Relaxed surfaces of AlTaO4 (Cmmm)

Miller indices refer to the conventional cell with roughly a = 6.3 Å, b = 6.6 Å, c = 3.0 Å. A slab's termination, or an adsorbate's site, needn't be the most stable one. Unless it was free, the lattice is the bulk crystal's, which may come from another functional.

A (010) slab (5 Al, 20 O and 5 Ta atoms), relaxed in r2SCAN:
30
Lattice="2.9874 0 0 0 6.3797 0 0 0 30.5079" pbc="T T F"
O 0 0 7.446
Ta 1.494 0 8.629
O 1.494 2.012 8.649
O 1.494 4.368 8.649
Al 0 3.19 8.891
O 0 0 10.04
O 0 3.19 10.721
Al 0 0 11.931
O 1.494 1.234 11.994
Ta 1.494 3.19 12.05
O 1.494 5.146 11.994
O 0 3.19 13.33
O 0 0 13.939
Ta 1.494 0 15.254
O 1.494 1.972 15.254
Al 0 3.19 15.254
O 1.494 4.408 15.254
O 0 0 16.569
O 0 3.19 17.178
O 1.494 1.234 18.514
Ta 1.494 3.19 18.458
O 1.494 5.146 18.514
Al 0 0 18.577
O 0 3.19 19.787
O 0 0 20.468
Al 0 3.19 21.617
Ta 1.494 0 21.879
O 1.494 2.012 21.859
O 1.494 4.368 21.859
O 0 0 23.062
